Crystal record: CaB2SiS6 (P1)

CaB2SiS6 was derived from BaB2SiSe6 (P1; itself a constructed crystal) by replacing Se by S, then replacing Ba by Ca.

Our DFT code relaxed the cell in r2SCAN, with our DFT code's soft PAW datasets, plane waves to 500 eV, Gaussian smearing of 0.02 eV. That geometry also served for G0W0@HSE06 (VASP). A copy was also relaxed with PBEsol (our DFT code).

Computing times, on virtual CPUs of a shared AMD EPYC server
Method | k-points | One run
r2SCAN (our DFT code) | 5×5×5 | 74 s on 1 CPU
PBEsol (our DFT code) | 5×5×5 | 39 s on 1 CPU
r2SCAN+D4 (our DFT code) | 5×5×5 | 52 s on 1 CPU
DSH (VASP) | 3×3×3 | not given
HSE06 (our DFT code) | 3×3×3 | 57 s on 1 CPU
G0W0@HSE06 (VASP) | 2×2×2 | not given
evGW0@r2SCAN (VASP) | 2×2×2 | not given
RPA@r2SCAN (VASP) | n/a | not given
G0W0+BSE (VASP) | 4×4×4 | not given
One run is the wall time to compute the 10-atom cell from scratch, at fixed geometry with those k-points, plus any analysis of its bands, orbitals and charges, which differs between methods. One run of DSH (VASP) leaves out the run for its permittivity. Semilocal runs correct the energies, forces and stresses of HSE06 (our DFT code) for a coarse k-mesh, and a single run's time leaves them out. The time of a method with +BSE in its name includes its semilocal bands and screening, but not the run whose gap it borrows. The RPA's time for a cell covers about twenty starts of its program, on the primitive cell and several k-meshes, which count as one run.

The G0W0@HSE06 gap is rough, as its basis and k-mesh aren't fully converged. The formation energy's elemental references include the S8 molecule.

The crystal is triclinic (P1). Its primitive cell in extended XYZ format, in Å:
10
Lattice="5.6669 0.0504 0.1434 -1.012 5.6515 -0.0883 -0.7772 -1.4812 5.7148" pbc="T T T"
B 0.034 2.822 2.439
B 2.855 2.401 1.094
Si 1.941 0.306 3.461
S -0.018 1.012 3.098
S 1.033 2.942 0.831
S 0.678 3.912 3.931
S 2.923 0.51 1.553
S 3.032 1.115 5.122
S 3.895 3.509 2.285
Ca 0.214 -0.087 0.362

At 0 K, r2SCAN finds no imaginary vibration at the zone centre. The RPA's numerical error is about 5 meV per atom in a crystal with a clear gap and 15 in one without, or at times three times that, so it doesn't resolve smaller differences. In RPA@r2SCAN (VASP), at the r2SCAN geometry, this crystal's formation energy from the elements is −1.042 eV/atom.

Property | r2SCAN | G0W0@HSE06 | PBEsol
Band gap (eV) | 3.10 | 4.45 | 2.47
Formation energy (eV/atom) | −0.941 | n/a | −0.858
Volume per atom (Å³) | 18.34 | n/a | 17.69
Mean static permittivity | 13.0 | n/a | 13.4
Bulk modulus (GPa) | n/a | n/a | 46
Harmonic-mean electron mass (m_e) | 0.494 | n/a | 0.455

In r2SCAN the gap is indirect; the valence edge is mainly S p. The self-consistent evGW0@r2SCAN in the program VASP gives a band gap of 4.47 eV. Excitons were added by the Bethe-Salpeter equation (G0W0+BSE, in VASP), on r2SCAN bands moved rigidly to the gap of G0W0@HSE06. The equation's k-mesh and limited bands can put its refractive index 5% off, or 10% near the absorption edge. Too narrow a borrowed gap puts the excitons too low by as much, and an index too high. In G0W0+BSE, the mean refractive index at 589 nm is 2.47.